Relaxed structures from a DFT study of the ligand transfer F* + Si(CH3)4 → CH3* + SiF(CH3)3, which hands CH3 to a top Si atom (originally bonded to 3 O and 1 F) on amorphous SiO2 with 4.1 F per nm²

They can include metastable forms and reference structures, such as a clean host or a free molecule. Learned potentials proposed many of the starting structures, and made any amorphous part.

A slab (C4F6H18O54Si30), relaxed in r2SCAN+rVV10 with the first 43 atoms held:
112
Lattice="12.0481 0 0 -0.1842 12.0409 0 0 0 27.5" pbc="T T F"
H 6.495 8.504 6
H 1.397 2.37 6.221
H 5.891 4.253 6.189
H 11.44 11.547 6.235
O 0.269 11.591 6.618
O 0.771 2.226 6.933
O 8.161 3.645 7.092
H 10.633 4.226 7.212
Si 6.606 3.958 7.436
Si 6.571 8.685 7.449
Si 0.771 0.764 7.654
O 7.192 10.182 7.743
H 2.94 4.14 7.884
Si 9.444 3.98 8.027
O 5.941 2.668 8.148
O 7.549 7.546 8.092
O 5.076 8.57 8.086
O 2.237 0.405 8.21
O 6.488 5.182 8.481
O 9.145 0.083 8.704
O 11.695 0.874 8.784
O 9.067 5.368 8.81
O 3.884 10.753 8.875
O 9.703 2.679 8.951
Si 7.654 6.183 8.968
Si 7.948 10.878 9
Si 3.326 0.06 9.347
Si 10.2 1.178 9.301
Si 2.994 4.342 9.335
Si 4.285 9.267 9.312
Si 5.335 2.545 9.649
O 8.806 9.659 9.647
O 4.435 1.199 9.654
O 2.707 5.875 9.705
O 2.968 8.441 9.835
O 4.384 3.811 9.963
O 1.833 3.47 10.075
O 6.863 11.426 10.101
O 7.36 6.45 10.524
O 5.329 9.28 10.562
Si 2.962 7.071 10.73
O 2.308 11.819 10.685
O 6.532 2.605 10.753
O 10.304 1.103 10.918
Si 9.248 9.623 11.221
O 11.59 3.338 11.382
O 4.438 6.921 11.382
Si 1.156 3.299 11.525
O 8.941 3.233 11.638
O 9.227 8.067 11.607
O 10.694 10.257 11.563
Si 7.025 11.508 11.71
O 1.741 7.086 11.794
Si 10.343 2.442 11.852
Si 7.987 7.064 11.883
Si 5.259 8.247 11.856
Si 7.551 2.477 11.97
O 7.847 0.889 12.117
O 1.644 1.893 12.145
O 8.105 10.374 12.106
Si 2.123 0.347 12.163
O 1.551 4.545 12.479
O 6.698 7.854 12.482
O 5.623 11.342 12.484
O 0.703 11.507 12.733
Si 1.042 6.043 12.829
O 11.464 6.127 12.757
O 8.699 6.002 12.87
O 4.335 8.859 13.024
Si 11.358 10.728 12.979
O 3.447 0.29 13.098
O 10.472 2.069 13.413
O 7.026 2.939 13.426
Si 10.116 6.095 13.669
Si 4.685 11.867 13.713
O 10.258 11.573 13.815
O 11.654 9.402 13.859
H 3.257 3.275 14.204
O 1.554 6.414 14.31
Si 9.973 0.936 14.453
O 5.693 0.968 14.498
F 10.151 4.787 14.541
O 10.121 7.386 14.638
Si 4.174 9.125 14.602
Si 7.004 1.892 14.676
O 8.389 1.044 14.776
O 4.41 10.702 14.801
Si 11.082 8.585 15.13
O 2.717 8.673 15.101
H 0.254 3.561 15.214
C 3.499 3.594 15.22
H 3.5 4.686 15.236
H 1.723 0.805 15.269
F 5.257 8.319 15.405
H 4.513 3.267 15.452
Si 1.74 7.461 15.517
F 10.732 1.138 15.81
F 6.844 2.705 16.003
O 0.3 8.032 15.961
F 10.236 9.515 16.064
C 0.606 3.68 16.242
C 2.133 1.05 16.253
H 3.096 0.542 16.352
Si 2.292 2.907 16.48
H 0.618 4.747 16.475
F 2.369 6.701 16.735
H 11.91 3.211 16.89
H 1.456 0.626 16.999
C 2.93 3.276 18.197
H 3.916 2.832 18.355
H 3.023 4.353 18.353
H 2.261 2.884 18.966

A slab (C4F6H18O54Si30), relaxed in r2SCAN+rVV10 with the first 43 atoms held:
112
Lattice="12.0481 0 0 -0.1842 12.0409 0 0 0 27.5" pbc="T T F"
H 6.495 8.504 6
H 1.397 2.37 6.221
H 5.891 4.253 6.189
H 11.44 11.547 6.235
O 0.269 11.591 6.618
O 0.771 2.226 6.933
O 8.161 3.645 7.092
H 10.633 4.226 7.212
Si 6.606 3.958 7.436
Si 6.571 8.685 7.449
Si 0.771 0.764 7.654
O 7.192 10.182 7.743
H 2.94 4.14 7.884
Si 9.444 3.98 8.027
O 5.941 2.668 8.148
O 7.549 7.546 8.092
O 5.076 8.57 8.086
O 2.237 0.405 8.21
O 6.488 5.182 8.481
O 9.145 0.083 8.704
O 11.695 0.874 8.784
O 9.067 5.368 8.81
O 3.884 10.753 8.875
O 9.703 2.679 8.951
Si 7.654 6.183 8.968
Si 7.948 10.878 9
Si 3.326 0.06 9.347
Si 10.2 1.178 9.301
Si 2.994 4.342 9.335
Si 4.285 9.267 9.312
Si 5.335 2.545 9.649
O 8.806 9.659 9.647
O 4.435 1.199 9.654
O 2.707 5.875 9.705
O 2.968 8.441 9.835
O 4.384 3.811 9.963
O 1.833 3.47 10.075
O 6.863 11.426 10.101
O 7.36 6.45 10.524
O 5.329 9.28 10.562
Si 2.962 7.071 10.73
O 2.308 11.819 10.685
O 6.532 2.605 10.753
O 10.305 1.103 10.918
Si 9.248 9.624 11.221
O 11.592 3.337 11.388
O 4.438 6.922 11.382
Si 1.158 3.299 11.527
O 8.942 3.233 11.638
O 9.228 8.067 11.605
O 10.695 10.257 11.562
Si 7.026 11.509 11.71
O 1.741 7.085 11.794
Si 10.344 2.441 11.854
Si 7.988 7.065 11.883
Si 5.259 8.248 11.856
Si 7.552 2.477 11.969
O 7.848 0.89 12.115
O 1.647 1.893 12.147
O 8.105 10.374 12.106
Si 2.124 0.346 12.163
O 1.556 4.545 12.48
O 6.699 7.855 12.481
O 5.624 11.343 12.484
O 0.701 11.507 12.731
Si 1.045 6.042 12.832
O 11.467 6.121 12.766
O 8.701 6.004 12.87
O 4.336 8.86 13.025
Si 11.358 10.727 12.978
O 3.447 0.285 13.099
O 10.47 2.066 13.415
O 7.026 2.94 13.425
Si 10.115 6.094 13.673
Si 4.685 11.866 13.714
O 10.257 11.571 13.815
O 11.655 9.4 13.857
H 3.304 3.184 14.235
O 1.563 6.415 14.31
Si 9.968 0.932 14.452
O 5.689 0.971 14.497
F 10.138 4.787 14.546
O 10.124 7.386 14.641
Si 4.18 9.124 14.605
Si 7.001 1.893 14.674
O 8.384 1.041 14.773
O 4.414 10.701 14.803
H 0.24 3.545 15.139
Si 11.087 8.586 15.13
O 2.727 8.67 15.11
H 1.647 0.782 15.214
H 3.467 4.623 15.245
C 3.484 3.531 15.256
F 5.269 8.32 15.402
H 4.488 3.225 15.55
Si 1.746 7.459 15.519
F 10.72 1.131 15.814
F 6.846 2.707 16.002
O 0.306 8.032 15.959
F 10.244 9.518 16.066
C 2.033 1.004 16.213
C 0.566 3.673 16.174
H 2.983 0.477 16.33
H 0.61 4.743 16.385
Si 2.221 2.854 16.466
F 2.369 6.693 16.738
H 11.836 3.244 16.808
H 1.327 0.582 16.932
C 2.803 3.191 18.21
H 3.767 2.714 18.405
H 2.925 4.264 18.381
H 2.09 2.815 18.946

A slab (C4F6H18O54Si30), relaxed in r2SCAN+rVV10 with the first 43 atoms held:
112
Lattice="12.0481 0 0 -0.1842 12.0409 0 0 0 27.5" pbc="T T F"
H 6.495 8.504 6
H 1.397 2.37 6.221
H 5.891 4.253 6.189
H 11.44 11.547 6.235
O 0.269 11.591 6.618
O 0.771 2.226 6.933
O 8.161 3.645 7.092
H 10.633 4.226 7.212
Si 6.606 3.958 7.436
Si 6.571 8.685 7.449
Si 0.771 0.764 7.654
O 7.192 10.182 7.743
H 2.94 4.14 7.884
Si 9.444 3.98 8.027
O 5.941 2.668 8.148
O 7.549 7.546 8.092
O 5.076 8.57 8.086
O 2.237 0.405 8.21
O 6.488 5.182 8.481
O 9.145 0.083 8.704
O 11.695 0.874 8.784
O 9.067 5.368 8.81
O 3.884 10.753 8.875
O 9.703 2.679 8.951
Si 7.654 6.183 8.968
Si 7.948 10.878 9
Si 3.326 0.06 9.347
Si 10.2 1.178 9.301
Si 2.994 4.342 9.335
Si 4.285 9.267 9.312
Si 5.335 2.545 9.649
O 8.806 9.659 9.647
O 4.435 1.199 9.654
O 2.707 5.875 9.705
O 2.968 8.441 9.835
O 4.384 3.811 9.963
O 1.833 3.47 10.075
O 6.863 11.426 10.101
O 7.36 6.45 10.524
O 5.329 9.28 10.562
Si 2.962 7.071 10.73
O 2.308 11.819 10.685
O 6.532 2.605 10.753
O 10.305 1.107 10.918
Si 9.24 9.623 11.224
O 11.588 3.347 11.385
O 4.44 6.921 11.379
Si 1.154 3.299 11.525
O 8.936 3.238 11.631
O 9.226 8.066 11.608
O 10.68 10.266 11.572
Si 7.021 11.51 11.711
Si 10.34 2.449 11.848
O 1.751 7.088 11.804
Si 7.99 7.058 11.885
Si 5.263 8.245 11.854
Si 7.551 2.478 11.969
O 7.846 0.89 12.119
O 1.634 1.887 12.128
O 8.093 10.37 12.108
Si 2.112 0.345 12.161
O 1.559 4.544 12.477
O 6.7 7.846 12.484
O 5.617 11.35 12.482
O 11.472 6.137 12.747
O 0.688 11.511 12.734
Si 1.048 6.04 12.831
O 8.71 5.995 12.87
O 4.345 8.861 13.023
Si 11.343 10.738 12.988
O 3.431 0.278 13.102
O 10.455 2.077 13.41
O 7.017 2.947 13.42
Si 10.129 6.092 13.666
Si 4.674 11.868 13.71
O 10.244 11.585 13.829
O 11.639 9.412 13.869
O 1.553 6.388 14.322
O 5.667 0.985 14.489
Si 9.951 0.952 14.453
F 10.196 4.782 14.534
O 10.125 7.379 14.639
Si 4.176 9.125 14.601
Si 6.979 1.907 14.675
O 8.367 1.062 14.783
O 4.404 10.704 14.801
H 1.196 2.083 14.983
H 2.292 3.468 15.006
Si 11.08 8.582 15.136
O 2.719 8.662 15.088
H 2.897 1.863 15.415
F 5.261 8.326 15.408
C 2.04 2.534 15.515
Si 1.743 7.453 15.516
F 10.711 1.178 15.808
F 6.799 2.731 15.992
O 0.305 8.03 15.955
F 10.232 9.502 16.079
F 2.374 6.704 16.739
H 11.328 3.541 16.889
H 0.357 4.935 17.007
Si 1.618 2.816 17.322
C 0.133 3.953 17.431
H 0.401 0.664 17.616
H 3.369 4.536 17.724
H 2.097 0.504 18.087
C 1.228 1.167 18.12
H 3.961 2.925 18.137
C 3.091 3.585 18.182
H 11.873 4.11 18.468
H 0.95 1.291 19.169
H 2.877 3.777 19.236

A slab (CF5H9O54Si29), relaxed in r2SCAN+rVV10 with the first 43 atoms held:
98
Lattice="12.0481 0 0 -0.1842 12.0409 0 0 0 27.5" pbc="T T F"
H 6.495 8.504 6
H 1.397 2.37 6.221
H 5.891 4.253 6.189
H 11.44 11.547 6.235
O 0.269 11.591 6.618
O 0.771 2.226 6.933
O 8.161 3.645 7.092
H 10.633 4.226 7.212
Si 6.606 3.958 7.436
Si 6.571 8.685 7.449
Si 0.771 0.764 7.654
O 7.192 10.182 7.743
H 2.94 4.14 7.884
Si 9.444 3.98 8.027
O 5.941 2.668 8.148
O 7.549 7.546 8.092
O 5.076 8.57 8.086
O 2.237 0.405 8.21
O 6.488 5.182 8.481
O 9.145 0.083 8.704
O 11.695 0.874 8.784
O 9.067 5.368 8.81
O 3.884 10.753 8.875
O 9.703 2.679 8.951
Si 7.654 6.183 8.968
Si 7.948 10.878 9
Si 3.326 0.06 9.347
Si 10.2 1.178 9.301
Si 2.994 4.342 9.335
Si 4.285 9.267 9.312
Si 5.335 2.545 9.649
O 8.806 9.659 9.647
O 4.435 1.199 9.654
O 2.707 5.875 9.705
O 2.968 8.441 9.835
O 4.384 3.811 9.963
O 1.833 3.47 10.075
O 6.863 11.426 10.101
O 7.36 6.45 10.524
O 5.329 9.28 10.562
Si 2.962 7.071 10.73
O 2.308 11.819 10.685
O 6.532 2.605 10.753
O 10.302 1.105 10.918
Si 9.239 9.623 11.225
O 11.587 3.344 11.379
O 4.442 6.919 11.376
Si 1.153 3.303 11.525
O 8.935 3.236 11.632
O 9.224 8.067 11.609
O 10.679 10.266 11.572
Si 7.018 11.508 11.71
Si 10.34 2.448 11.847
O 1.753 7.087 11.804
Si 7.989 7.058 11.885
Si 5.261 8.244 11.854
Si 7.55 2.475 11.969
O 7.843 0.887 12.122
O 1.635 1.893 12.138
O 8.091 10.369 12.108
Si 2.113 0.348 12.16
O 1.554 4.544 12.481
O 6.698 7.845 12.485
O 5.611 11.349 12.479
O 11.466 6.134 12.723
O 0.69 11.512 12.732
Si 1.043 6.045 12.834
O 8.707 5.993 12.869
O 4.341 8.86 13.019
Si 11.347 10.735 12.987
O 3.43 0.293 13.108
O 10.458 2.078 13.408
O 7.017 2.942 13.422
Si 10.133 6.095 13.653
Si 4.672 11.864 13.71
O 10.251 11.585 13.829
O 11.646 9.41 13.864
O 1.523 6.392 14.326
O 5.676 0.973 14.493
Si 9.963 0.952 14.455
F 10.204 4.787 14.529
O 10.131 7.38 14.628
Si 4.143 9.121 14.595
Si 6.987 1.897 14.673
O 8.378 1.06 14.787
O 4.392 10.7 14.796
Si 11.091 8.578 15.132
O 2.688 8.662 15.072
F 5.224 8.32 15.415
Si 1.757 7.415 15.573
F 10.728 1.182 15.806
F 6.805 2.723 15.991
O 0.299 8.028 15.97
F 10.224 9.5 16.061
H 3.518 6.199 16.742
C 2.511 6.54 16.988
H 1.916 5.669 17.266
H 2.58 7.198 17.855
